Relaxed structures from a DFT study of interstitial O next to interstitial O in InGaZnO4 (P2/m)

They can include metastable forms and reference structures, such as a clean host or a free molecule. Learned potentials proposed many of the starting structures, and made any amorphous part.

A periodic cell (Ga24In24O98Zn24, charge +2), relaxed in HSE06:
170
Lattice="-9.4983 3.2922 -8.6329 -2.0037 -9.8765 8.6329 -7.7547 6.5843 8.6329" pbc="T T T"
O -11.464 4.923 -5.46
O -8.726 3.061 -5.414
In -10.519 -0.02 -4.288
In -7.651 1.539 -4.337
In -10.555 3.238 -4.322
O -6.646 -0.057 -3.312
O -12.42 3.276 -3.291
O -9.571 -1.685 -3.168
O -9.566 1.608 -3.171
Zn -6.599 3.143 -1.492
Ga -9.64 5.025 -1.43
Zn -6.687 -0.063 -1.33
Zn -12.434 -0.004 -1.305
Zn -12.41 3.314 -1.309
Zn -12.467 6.611 -1.331
Ga -9.551 -1.665 -1.237
Ga -9.53 1.645 -1.246
Ga -3.776 1.606 -1.244
Ga -15.298 8.223 -1.235
O -10.4 3.34 -1.06
O -10.44 -3.345 -0.958
O -10.445 -0.012 -1.013
O -4.721 -0.015 -1.039
O -7.719 -1.693 -0.92
O -7.681 1.604 -0.902
O -13.423 1.668 -0.914
O -13.453 4.949 -0.945
O -6.917 3.993 0.328
O -9.465 5.07 0.726
O -3.794 -1.664 0.916
O -3.753 1.587 0.912
O -9.541 1.673 0.904
O -15.28 4.944 0.9
O -15.282 8.18 0.89
O -9.544 -1.649 0.962
O -12.543 0.006 1.025
O -1.059 -0.026 1.001
O -12.487 3.32 1.015
O -12.534 6.588 1.016
O -12.533 -3.301 1.069
O -6.79 -3.333 1.086
O -6.791 -0.109 1.076
Zn -10.595 -6.666 1.207
Ga -13.426 -1.643 1.243
Ga -13.411 1.675 1.222
Ga -13.44 4.941 1.227
Ga -7.71 -4.952 1.26
Zn -10.567 -3.288 1.292
Zn -4.807 -3.3 1.32
Ga -7.712 -1.718 1.272
Ga -1.966 -1.652 1.258
Zn -10.574 0.016 1.274
Zn -4.807 -0.026 1.335
Ga -7.733 1.482 1.251
O -6.561 2.967 1.261
Zn -10.494 3.373 1.263
Zn -16.319 6.562 1.332
O -9.562 -4.99 1.382
O -7.731 -1.709 3.246
O -1.985 -1.675 3.196
O -13.454 -1.63 3.19
O -7.711 1.603 3.192
O -13.433 1.662 3.164
O -13.458 4.927 3.169
O -7.696 4.951 3.213
O -13.455 8.204 3.175
O -7.662 -4.907 3.285
O -10.574 -3.261 3.349
O -4.824 -3.297 3.311
O -4.862 -0.005 3.322
O -10.631 0.06 3.263
O -16.361 3.287 3.298
O -10.57 3.353 3.256
O -16.386 6.505 3.314
O -10.579 6.565 3.297
O -4.833 3.298 3.366
In -9.723 -5.129 3.8
In -9.686 -1.56 4.244
In -15.362 1.649 4.242
In -12.522 -3.287 4.29
In -6.684 -3.289 4.309
In -3.879 -1.652 4.326
In -12.517 0.028 4.31
In -6.755 -0.01 4.329
In -3.873 1.633 4.346
In -9.634 1.682 4.274
In -12.494 3.301 4.281
In -6.737 3.265 4.337
In -15.382 4.897 4.33
In -12.507 6.568 4.288
In -6.763 -6.61 4.358
In -3.88 -4.942 4.351
In -15.377 -1.638 4.356
In -9.654 4.948 4.39
O -8.725 -6.687 5.22
O -2.886 -6.588 5.334
O -11.646 -4.984 5.316
O -14.401 -3.29 5.32
O -14.424 0.036 5.316
O -8.672 0.014 5.294
O -14.403 3.253 5.314
O -8.638 3.298 5.299
O -5.806 -8.271 5.434
O -2.914 -3.295 5.351
O -11.552 -1.609 5.411
O -17.304 1.66 5.378
O -11.542 1.676 5.412
O -11.577 4.929 5.436
O -5.826 -4.919 5.473
O -5.804 -1.653 5.457
O -5.809 1.63 5.451
O -8.588 -2.988 5.609
O -9.054 -4.304 5.774
O -9.657 -4.445 7.049
Ga -17.325 1.646 7.233
Zn -2.937 -6.59 7.31
Zn -14.47 0.035 7.308
Zn -8.691 0.117 7.261
Zn -14.464 3.26 7.294
Zn -8.691 3.317 7.298
Zn -8.707 6.578 7.322
Ga -5.793 -4.96 7.413
Ga -11.583 -1.574 7.351
Ga -5.75 -1.61 7.396
Ga -11.565 1.67 7.366
Ga -5.801 1.652 7.4
Ga -11.574 4.926 7.392
O -6.67 -6.625 7.538
O -12.487 -3.218 7.505
O -18.195 0.039 7.637
O -12.503 0.049 7.555
O -6.724 0 7.589
O -12.499 3.289 7.591
O -6.721 3.293 7.56
O -3.942 -8.229 7.692
O -3.948 -4.951 7.719
O -6.629 -3.265 7.666
Zn -8.512 -2.887 7.716
O -15.461 -1.614 7.688
O -9.732 1.702 7.7
O -9.732 4.937 7.658
O -9.772 -1.442 7.773
O -15.564 1.649 7.791
O -5.777 -4.957 9.564
O -11.603 -1.599 9.577
O -5.764 -1.61 9.583
O -11.553 1.646 9.562
O -8.812 -3.112 9.691
O -14.561 0.006 9.704
O -8.785 0.092 9.741
O -8.789 3.32 9.672
Ga -3.929 -8.252 9.877
Zn -12.592 -3.245 9.944
Ga -15.453 -1.652 9.877
Ga -9.783 -1.469 9.924
Zn -6.807 0.024 9.946
Ga -9.721 1.707 9.885
Zn -6.607 -6.635 10.049
Zn -6.722 -3.28 9.989
Zn -12.598 0.042 9.996
Ga -9.786 -4.65 10.055
O -9.739 -1.632 11.838
O -9.736 1.672 11.836
O -6.873 -3.31 11.937
O -12.626 0.01 11.984
In -8.774 0.026 12.897
In -8.755 -3.279 12.97
In -11.646 -1.645 12.969
O -10.641 -3.287 13.967
O -7.827 -4.919 14.085

A periodic cell (Ga24In24O98Zn24), relaxed in HSE06:
170
Lattice="-9.4983 3.2922 -8.6329 -2.0037 -9.8765 8.6329 -7.7547 6.5843 8.6329" pbc="T T T"
O -11.439 4.921 -5.45
O -8.581 3.31 -5.265
In -10.503 0.006 -4.314
In -7.629 1.633 -4.303
In -10.51 3.288 -4.321
O -6.647 -0.024 -3.311
O -12.402 3.28 -3.294
O -9.555 -1.639 -3.196
O -9.562 1.647 -3.182
Ga -9.556 -1.67 -1.254
Zn -6.673 -0.133 -1.325
Zn -12.438 -0.005 -1.32
Zn -6.504 2.963 -1.34
Zn -12.45 3.286 -1.309
Ga -9.734 4.995 -1.261
Zn -12.5 6.612 -1.34
Ga -15.314 8.224 -1.295
Ga -9.547 1.623 -1.246
Ga -3.715 1.581 -1.244
O -4.692 -0.027 -1.06
O -10.464 -3.304 -1.038
O -7.727 -1.745 -0.952
O -10.461 -0.024 -1.034
O -10.465 3.28 -1.016
O -13.47 4.939 -0.952
O -7.719 1.492 -0.94
O -13.453 1.644 -0.916
O -9.566 5.018 0.835
O -9.546 -4.957 0.927
O -9.54 -1.673 0.945
O -3.769 -1.677 0.924
O -3.689 1.523 0.918
O -9.536 1.621 0.918
O -15.29 4.942 0.925
O -6.753 -0.203 1.011
O -12.536 0.01 1.033
O -0.982 -0.039 1.046
O -12.524 3.305 1.034
O -12.572 6.59 1.04
O -15.3 8.23 0.954
O -6.78 -3.378 1.078
O -12.528 -3.292 1.066
O -6.392 2.626 1.061
Ga -13.433 -1.634 1.231
Ga -13.444 1.658 1.232
Ga -13.455 4.937 1.242
Ga -7.715 -4.988 1.286
Zn -4.804 -3.309 1.325
Ga -7.708 -1.774 1.268
Ga -1.933 -1.656 1.251
Zn -10.573 -0.025 1.312
Ga -7.74 1.348 1.275
Zn -10.514 3.313 1.31
Zn -16.306 6.583 1.322
Zn -10.528 -6.598 1.386
Zn -10.556 -3.314 1.354
Zn -4.793 -0.041 1.354
O -6.925 3.611 1.947
O -7.735 -4.97 3.231
O -7.704 -1.681 3.2
O -13.453 -1.633 3.174
O -1.953 -1.642 3.196
O -7.751 1.482 3.189
O -13.448 1.647 3.17
O -13.452 4.936 3.183
O -13.463 8.229 3.211
O -10.597 -3.319 3.34
O -4.852 -3.293 3.315
O -10.614 -0.004 3.296
O -4.855 -0.012 3.331
O -16.363 3.3 3.304
O -10.585 3.312 3.29
O -4.742 3.266 3.325
O -7.852 5.218 3.27
O -16.357 6.585 3.318
O -10.631 6.605 3.31
In -6.751 3.297 4.162
In -6.755 -6.592 4.332
In -3.883 -4.93 4.33
In -12.524 -3.282 4.284
In -6.752 -3.307 4.306
In -3.879 -1.65 4.325
In -15.384 -1.637 4.313
In -9.634 -1.641 4.3
In -12.506 0.004 4.305
In -15.382 1.648 4.285
In -9.629 1.642 4.301
In -12.495 3.29 4.281
In -15.379 4.931 4.308
In -12.51 6.582 4.321
In -9.646 -4.932 4.447
In -6.754 -0.03 4.36
In -3.868 1.631 4.353
In -9.657 4.976 4.373
O -2.908 -6.557 5.329
O -14.399 -3.281 5.322
O -2.902 -3.284 5.331
O -8.623 -3.243 5.313
O -14.409 0.007 5.302
O -8.67 -0.008 5.331
O -14.393 3.277 5.291
O -8.605 3.295 5.25
O -5.796 -8.247 5.445
O -8.644 -6.621 5.369
O -11.672 -4.928 5.432
O -11.567 -1.64 5.425
O -17.294 1.679 5.448
O -11.551 1.653 5.421
O -5.825 1.666 5.414
O -11.564 4.92 5.444
O -5.815 -4.936 5.457
O -5.797 -1.66 5.46
Zn -8.672 3.306 7.244
Zn -2.933 -6.577 7.306
O -9.888 -4.596 7.256
Zn -8.627 -3.058 7.289
Zn -14.458 -0.005 7.291
Zn -8.697 0.073 7.304
Zn -14.443 3.232 7.27
Zn -8.663 6.57 7.342
Ga -5.806 -4.946 7.398
Ga -11.581 -1.609 7.364
Ga -5.792 -1.636 7.403
Ga -17.3 1.642 7.4
Ga -11.556 1.655 7.371
Ga -5.81 1.658 7.356
Ga -11.546 4.914 7.398
O -18.192 -0.011 7.548
O -6.584 -6.65 7.6
O -6.7 -3.281 7.612
O -12.552 -3.211 7.589
O -12.488 0.029 7.574
O -6.712 0.011 7.574
O -12.478 3.284 7.59
O -6.716 3.298 7.594
O -3.891 -8.237 7.72
O -3.957 -4.938 7.716
O -15.496 -1.628 7.686
O -9.756 -1.528 7.695
O -15.466 1.621 7.704
O -9.72 1.705 7.679
O -9.702 4.924 7.684
O -9.222 -5.386 8.237
O -5.784 -4.923 9.56
O -8.817 -3.144 9.632
O -11.564 -1.614 9.572
O -5.794 -1.633 9.561
O -11.538 1.642 9.558
O -14.553 -0.026 9.694
O -8.785 0.066 9.671
O -8.778 3.302 9.692
Ga -3.877 -8.267 9.883
Ga -15.476 -1.653 9.898
Ga -9.731 -1.539 9.9
Ga -9.706 1.687 9.889
Zn -6.522 -6.66 10.001
Ga -9.785 -4.706 10.002
Zn -6.837 -3.283 9.955
Zn -12.609 -3.239 9.963
Zn -12.58 0.02 9.966
Zn -6.81 0.014 9.951
O -9.72 -1.577 11.839
O -9.717 1.672 11.831
O -6.884 -3.285 11.94
O -12.621 0.019 11.954
In -11.639 -1.628 12.949
In -8.771 -3.232 13.027
In -8.763 0.027 12.954
O -7.832 -4.961 14.025
O -10.695 -3.228 14.01

A periodic cell (Ga24In24O98Zn24, charge -2), relaxed in HSE06:
170
Lattice="-9.4983 3.2922 -8.6329 -2.0037 -9.8765 8.6329 -7.7547 6.5843 8.6329" pbc="T T T"
O -11.446 4.923 -5.452
O -8.57 3.3 -5.315
In -7.614 1.644 -4.283
In -10.487 3.3 -4.326
In -10.495 -0.001 -4.238
O -6.645 0 -3.271
O -12.392 3.296 -3.316
O -9.582 -1.662 -3.174
O -9.534 1.694 -3.205
Zn -6.725 -0.071 -1.251
Zn -12.463 0.018 -1.31
Ga -9.564 1.678 -1.256
Zn -12.452 3.29 -1.329
Zn -6.703 3.277 -1.284
Zn -12.459 6.581 -1.342
Ga -15.315 8.179 -1.312
Ga -9.588 -1.613 -1.199
O -10.507 0.08 -1.216
Ga -3.795 1.617 -1.203
Ga -9.563 4.961 -1.243
O -10.449 -3.32 -0.994
O -7.744 -1.721 -0.974
O -4.71 -0.026 -1.026
O -10.481 3.324 -1.04
O -7.729 1.634 -0.933
O -13.469 1.662 -0.942
O -13.465 4.932 -0.924
O -6.377 -4.031 0.616
O -9.512 -5.276 0.678
O -9.677 -1.361 0.769
O -3.658 -1.584 0.934
O -3.78 1.619 0.928
O -9.564 1.712 0.913
O -15.304 4.896 0.937
O -9.552 4.974 0.918
O -15.305 8.144 0.933
O -12.493 -3.309 1.039
O -6.211 -2.64 1.021
O -12.592 0.03 1.048
O -6.843 0.008 1.026
O -6.797 3.293 1.018
O -12.56 6.584 1.034
O -1.004 -0.002 1.061
O -12.563 3.291 1.061
Ga -13.424 -1.669 1.234
Ga -7.721 1.64 1.236
Zn -10.572 -6.697 1.339
Zn -10.418 -3.283 1.283
Ga -7.849 -1.669 1.315
Ga -1.863 -1.636 1.274
Zn -4.857 -0.053 1.31
Ga -13.486 1.661 1.319
Zn -10.581 3.337 1.309
Ga -13.463 4.941 1.256
Zn -4.434 -3.284 1.442
Zn -10.649 0.139 1.354
Zn -16.299 6.532 1.371
Ga -7.833 -4.935 1.454
O -8.558 -3.293 1.821
O -13.446 -1.663 3.168
O -1.919 -1.663 3.218
O -13.468 1.646 3.236
O -7.711 1.666 3.185
O -7.711 4.935 3.153
O -13.463 4.95 3.187
O -13.458 8.221 3.214
O -7.636 -5.083 3.347
O -7.667 -1.498 3.3
O -10.61 0.009 3.317
O -4.845 -0.017 3.307
O -10.608 3.292 3.294
O -4.847 3.273 3.27
O -10.631 6.597 3.276
O -10.681 -3.305 3.357
O -4.828 -3.322 3.361
O -16.333 3.257 3.395
O -16.355 6.572 3.354
In -9.626 -4.925 4.335
In -12.516 -3.289 4.335
In -6.772 -3.274 4.264
In -15.376 -1.659 4.276
In -9.623 -1.654 4.28
In -3.876 -1.647 4.345
In -12.504 -0.005 4.315
In -9.626 1.646 4.323
In -3.869 1.631 4.274
In -12.493 3.29 4.316
In -6.753 3.288 4.275
In -9.641 4.942 4.277
In -12.518 6.575 4.317
In -6.734 -6.627 4.439
In -3.887 -4.957 4.36
In -6.741 0.029 4.378
In -15.387 4.934 4.374
In -15.421 1.627 4.609
O -2.926 -6.597 5.337
O -14.414 -3.319 5.302
O -8.646 -3.284 5.321
O -2.92 -3.298 5.329
O -14.357 -0.106 5.318
O -8.681 0.02 5.346
O -14.34 3.345 5.316
O -8.648 3.306 5.291
O -8.678 -6.597 5.381
O -17.497 1.633 5.391
O -11.532 1.63 5.424
O -5.78 1.653 5.427
O -11.53 4.97 5.406
O -5.789 -8.261 5.475
O -11.559 -4.946 5.461
O -5.792 -4.93 5.489
O -5.79 -1.668 5.453
O -11.544 -1.634 5.459
O -15.518 1.604 7.087
Zn -8.702 6.572 7.24
Zn -2.909 -6.602 7.338
Zn -8.684 -3.283 7.307
Zn -8.682 -0.009 7.314
Zn -14.403 3.252 7.306
Zn -8.68 3.285 7.278
Ga -5.795 -4.937 7.415
Ga -5.802 -1.656 7.392
Ga -11.569 -1.614 7.393
O -18.272 -0.115 7.415
Zn -14.475 -0.004 7.359
Ga -17.341 1.564 7.372
Ga -5.802 1.622 7.383
Ga -11.519 1.655 7.376
Ga -11.506 4.944 7.368
O -6.706 -0.012 7.544
O -12.342 3.308 7.473
O -6.704 -6.598 7.604
O -12.482 -3.271 7.581
O -6.717 -3.295 7.614
O -12.47 0.034 7.596
O -6.712 3.249 7.553
O -3.949 -8.253 7.714
O -9.719 -4.921 7.711
O -3.947 -4.948 7.729
O -15.495 -1.678 7.666
O -9.719 -1.647 7.728
O -9.673 1.641 7.697
O -9.666 4.932 7.659
O -11.574 -1.606 9.543
O -5.787 -4.939 9.57
O -5.803 -1.645 9.555
O -14.618 -0.016 9.623
O -11.446 1.601 9.575
O -8.785 -3.286 9.683
O -8.741 -0.018 9.684
O -8.757 3.285 9.682
Ga -9.706 -4.928 9.847
Ga -3.925 -8.234 9.868
Zn -6.807 -6.603 9.923
Zn -12.585 -3.253 9.933
Ga -15.481 -1.652 9.889
Ga -9.722 -1.64 9.851
Zn -12.639 0.059 9.947
Ga -9.631 1.622 9.893
Zn -6.802 -3.287 10.003
Zn -6.789 -0.034 10.063
O -9.745 -1.636 11.777
O -9.69 1.652 11.838
O -12.627 0.002 11.949
O -6.842 -3.26 11.983
In -8.78 -3.303 12.909
In -11.64 -1.644 12.908
In -8.78 0.002 12.938
O -10.694 -3.293 13.887
O -7.802 -4.985 14.004

A periodic cell (Ga24In24O98Zn24, charge +2), relaxed in DD-r2SCAN (24.7% exact exchange):
170
Lattice="-9.4467 3.2725 -8.5453 -1.9887 -9.8174 8.5453 -7.7065 6.545 8.5453" pbc="T T T"
O -8.678 3.036 -5.362
O -11.394 4.892 -5.402
In -7.608 1.525 -4.296
In -10.492 3.215 -4.275
In -10.458 -0.022 -4.244
O -6.608 -0.057 -3.271
O -12.346 3.254 -3.252
O -9.518 -1.677 -3.129
O -9.509 1.595 -3.134
Zn -6.559 3.127 -1.473
Ga -9.574 4.992 -1.402
Zn -6.647 -0.063 -1.302
Zn -12.359 -0.006 -1.282
Zn -12.332 3.292 -1.286
Zn -12.391 6.567 -1.306
Ga -9.498 -1.657 -1.214
Ga -9.476 1.634 -1.226
Ga -3.755 1.594 -1.223
Ga -15.209 8.17 -1.215
O -10.383 -0.012 -0.997
O -4.694 -0.016 -1.021
O -10.337 3.318 -1.048
O -10.379 -3.326 -0.94
O -7.676 -1.685 -0.907
O -7.638 1.598 -0.887
O -13.342 1.658 -0.904
O -13.374 4.915 -0.934
O -6.863 3.978 0.322
O -9.396 5.037 0.712
O -3.77 -1.654 0.911
O -3.727 1.577 0.907
O -9.485 1.665 0.901
O -15.187 4.91 0.894
O -15.19 8.128 0.886
O -9.487 -1.638 0.959
O -12.47 0.005 1.015
O -1.052 -0.027 0.989
O -12.41 3.298 1.007
O -12.459 6.544 1.006
O -12.46 -3.281 1.059
O -6.75 -3.314 1.074
O -6.75 -0.106 1.061
Zn -10.534 -6.63 1.194
Ga -7.664 -4.923 1.249
Ga -13.345 -1.633 1.23
Ga -1.952 -1.642 1.241
Ga -7.687 1.475 1.235
Ga -13.328 1.664 1.208
Zn -10.43 3.356 1.249
Ga -13.358 4.908 1.213
Zn -10.505 -3.271 1.279
Zn -4.781 -3.282 1.3
Ga -7.664 -1.707 1.254
Zn -10.514 0.017 1.258
Zn -4.781 -0.026 1.314
O -6.522 2.95 1.255
Zn -16.224 6.518 1.311
O -9.507 -4.963 1.361
O -13.352 1.651 3.133
O -13.378 4.896 3.139
O -13.373 8.153 3.142
O -7.681 -1.696 3.209
O -1.97 -1.668 3.162
O -13.373 -1.62 3.16
O -10.569 0.063 3.23
O -7.664 1.592 3.16
O -10.505 3.335 3.225
O -7.649 4.919 3.185
O -7.618 -4.878 3.252
O -4.794 -3.28 3.275
O -10.508 -3.242 3.315
O -4.83 -0.006 3.286
O -16.263 3.265 3.264
O -4.8 3.277 3.331
O -16.289 6.459 3.278
O -10.512 6.52 3.263
In -9.669 -5.102 3.773
In -9.626 -1.55 4.198
In -15.271 1.637 4.203
In -9.575 1.671 4.237
In -12.419 3.28 4.242
In -12.431 6.526 4.248
In -6.722 -6.572 4.313
In -3.855 -4.915 4.309
In -12.443 -3.269 4.252
In -6.643 -3.271 4.266
In -15.284 -1.631 4.316
In -3.853 -1.645 4.283
In -12.442 0.027 4.273
In -6.712 -0.012 4.288
In -3.846 1.621 4.304
In -6.694 3.243 4.293
In -15.29 4.865 4.292
In -9.593 4.917 4.357
O -8.676 -6.646 5.168
O -8.618 0.012 5.247
O -2.865 -6.55 5.285
O -11.557 -4.959 5.267
O -14.311 -3.274 5.273
O -2.894 -3.277 5.302
O -14.337 0.034 5.271
O -17.2 1.651 5.33
O -14.316 3.231 5.269
O -8.582 3.275 5.255
O -5.771 -8.223 5.384
O -5.79 -4.894 5.421
O -11.481 -1.601 5.363
O -5.765 -1.645 5.405
O -5.771 1.618 5.4
O -11.472 1.665 5.366
O -11.509 4.898 5.389
O -8.53 -2.963 5.548
O -8.984 -4.278 5.723
O -9.595 -4.409 6.99
Zn -2.913 -6.55 7.247
Zn -14.383 0.035 7.247
Zn -8.633 0.118 7.2
Ga -17.224 1.635 7.174
Zn -14.376 3.237 7.235
Zn -8.633 3.297 7.238
Ga -5.757 -4.933 7.345
Ga -11.515 -1.568 7.287
Ga -5.71 -1.603 7.328
Ga -5.763 1.638 7.331
Ga -11.496 1.658 7.304
Ga -11.507 4.895 7.327
Zn -8.649 6.537 7.261
O -12.409 -3.204 7.433
O -6.627 -6.588 7.47
O -12.428 0.046 7.488
O -6.681 -0.005 7.517
O -12.423 3.268 7.522
O -6.676 3.269 7.492
O -3.915 -8.179 7.616
O -3.922 -4.922 7.64
O -6.586 -3.248 7.587
Zn -8.452 -2.858 7.633
O -15.367 -1.608 7.613
O -18.084 0.034 7.563
O -9.673 1.691 7.625
O -9.674 4.907 7.582
O -9.713 -1.433 7.694
O -15.472 1.637 7.717
O -5.737 -4.926 9.469
O -11.529 -1.594 9.481
O -5.722 -1.604 9.488
O -11.48 1.634 9.467
O -8.751 -3.091 9.595
O -14.473 0.004 9.606
O -8.727 0.09 9.639
O -8.732 3.3 9.57
Ga -3.898 -8.203 9.774
Zn -12.513 -3.232 9.837
Ga -15.355 -1.645 9.771
Ga -9.72 -1.46 9.82
Zn -6.764 0.02 9.84
Ga -9.657 1.696 9.78
Zn -6.567 -6.594 9.938
Zn -6.683 -3.262 9.883
Zn -12.523 0.039 9.886
Ga -9.716 -4.619 9.953
O -9.677 -1.625 11.718
O -9.674 1.66 11.714
O -6.827 -3.294 11.818
O -12.547 0.006 11.859
In -8.697 -3.26 12.844
In -11.572 -1.637 12.84
In -8.716 0.023 12.768
O -10.572 -3.267 13.834
O -7.775 -4.893 13.949

A periodic cell (Ga24In24O98Zn24), relaxed in DD-r2SCAN (24.7% exact exchange):
170
Lattice="-9.4467 3.2725 -8.5453 -1.9887 -9.8174 8.5453 -7.7065 6.545 8.5453" pbc="T T T"
O -11.378 4.893 -5.397
O -8.533 3.293 -5.212
In -10.446 0.006 -4.271
In -7.588 1.625 -4.259
In -10.453 3.269 -4.28
O -6.613 -0.022 -3.271
O -12.333 3.259 -3.257
O -9.504 -1.627 -3.159
O -9.512 1.638 -3.149
Zn -6.636 -0.135 -1.301
Zn -12.368 -0.003 -1.3
Zn -6.461 2.934 -1.314
Zn -12.379 3.266 -1.289
Zn -12.427 6.571 -1.314
Ga -15.229 8.174 -1.269
Ga -9.507 -1.658 -1.233
Ga -9.501 1.615 -1.23
Ga -3.694 1.573 -1.224
Ga -9.681 4.962 -1.243
O -10.408 -3.282 -1.021
O -10.405 -0.022 -1.019
O -4.67 -0.023 -1.044
O -10.407 3.259 -1.004
O -7.689 -1.737 -0.939
O -7.684 1.48 -0.928
O -13.379 1.635 -0.907
O -13.395 4.907 -0.942
O -9.502 4.985 0.824
O -9.494 -4.924 0.919
O -9.488 -1.659 0.939
O -3.749 -1.662 0.916
O -3.665 1.516 0.909
O -9.485 1.615 0.914
O -15.201 4.911 0.917
O -15.212 8.182 0.944
O -6.717 -0.201 0.997
O -12.466 0.012 1.023
O -0.976 -0.036 1.034
O -6.344 2.593 1.036
O -12.451 3.285 1.024
O -12.5 6.549 1.028
O -6.744 -3.358 1.065
O -12.458 -3.267 1.056
Ga -7.666 -1.763 1.248
Ga -13.355 -1.621 1.216
Ga -1.923 -1.644 1.231
Ga -13.366 1.649 1.218
Ga -13.377 4.906 1.226
Ga -7.672 -4.958 1.269
Zn -10.499 -3.291 1.335
Zn -4.781 -3.286 1.302
Zn -10.517 -0.022 1.295
Zn -4.773 -0.033 1.331
Ga -7.7 1.341 1.256
Zn -10.456 3.295 1.295
Zn -16.215 6.543 1.301
Zn -10.469 -6.556 1.366
O -6.874 3.583 1.914
O -13.377 -1.619 3.143
O -13.371 1.639 3.14
O -7.693 -4.94 3.198
O -7.66 -1.668 3.165
O -1.942 -1.632 3.159
O -7.706 1.476 3.154
O -13.375 4.908 3.151
O -7.801 5.179 3.238
O -13.385 8.179 3.176
O -10.534 -3.299 3.307
O -4.824 -3.273 3.276
O -10.553 -0.001 3.264
O -4.829 -0.009 3.294
O -4.714 3.248 3.291
O -16.268 3.281 3.269
O -10.524 3.295 3.259
O -16.262 6.546 3.28
O -10.567 6.561 3.274
In -6.711 3.277 4.119
In -12.452 -3.261 4.24
In -15.294 1.639 4.245
In -12.424 3.272 4.242
In -6.716 -6.553 4.289
In -3.86 -4.9 4.284
In -6.712 -3.286 4.26
In -15.295 -1.627 4.275
In -9.579 -1.629 4.26
In -3.857 -1.64 4.278
In -12.435 0.006 4.267
In -6.715 -0.029 4.317
In -9.573 1.634 4.263
In -3.845 1.622 4.312
In -15.291 4.902 4.267
In -9.6 4.946 4.338
In -12.437 6.542 4.28
In -9.59 -4.901 4.415
O -14.31 3.26 5.245
O -8.553 3.275 5.207
O -8.592 -6.583 5.323
O -2.891 -6.518 5.276
O -14.315 -3.261 5.275
O -2.885 -3.264 5.279
O -8.569 -3.219 5.266
O -14.326 0.009 5.256
O -8.62 -0.007 5.284
O -5.761 -8.198 5.393
O -11.61 -4.897 5.38
O -5.78 -4.905 5.403
O -5.762 -1.65 5.406
O -11.501 -1.631 5.376
O -11.486 1.646 5.375
O -17.193 1.672 5.399
O -5.793 1.659 5.365
O -11.5 4.892 5.396
Zn -2.914 -6.534 7.24
O -9.831 -4.576 7.168
Zn -8.575 -3.045 7.23
Zn -14.371 -0.006 7.23
Zn -8.643 0.072 7.242
Zn -14.357 3.211 7.21
Zn -8.619 3.287 7.185
Ga -5.772 -4.914 7.327
Ga -11.515 -1.601 7.299
Ga -5.758 -1.627 7.333
Ga -17.202 1.636 7.335
Ga -11.491 1.646 7.307
Ga -5.777 1.647 7.29
Ga -11.483 4.888 7.332
Zn -8.608 6.531 7.279
O -6.539 -6.607 7.525
O -6.658 -3.261 7.538
O -12.476 -3.194 7.52
O -18.084 -0.009 7.477
O -12.414 0.028 7.505
O -6.671 0.009 7.501
O -12.406 3.266 7.521
O -6.675 3.277 7.527
O -3.865 -8.185 7.642
O -3.934 -4.906 7.638
O -15.405 -1.62 7.612
O -9.7 -1.52 7.619
O -15.378 1.61 7.63
O -9.664 1.694 7.604
O -9.648 4.898 7.607
O -9.15 -5.347 8.149
O -5.747 -4.888 9.467
O -8.764 -3.126 9.528
O -11.494 -1.605 9.479
O -5.756 -1.623 9.469
O -11.468 1.633 9.462
O -14.468 -0.025 9.594
O -8.731 0.065 9.57
O -8.726 3.284 9.588
Ga -3.849 -8.214 9.777
Zn -6.797 -3.263 9.849
Ga -15.382 -1.644 9.791
Ga -9.671 -1.53 9.793
Zn -6.77 0.013 9.845
Ga -9.646 1.678 9.78
Zn -6.481 -6.615 9.894
Ga -9.719 -4.68 9.899
Zn -12.533 -3.223 9.854
Zn -12.508 0.021 9.855
O -9.658 -1.572 11.716
O -9.657 1.661 11.706
O -6.844 -3.265 11.82
O -12.545 0.019 11.828
In -11.567 -1.618 12.815
In -8.708 0.028 12.823
In -8.716 -3.213 12.903
O -7.784 -4.933 13.891
O -10.629 -3.208 13.874
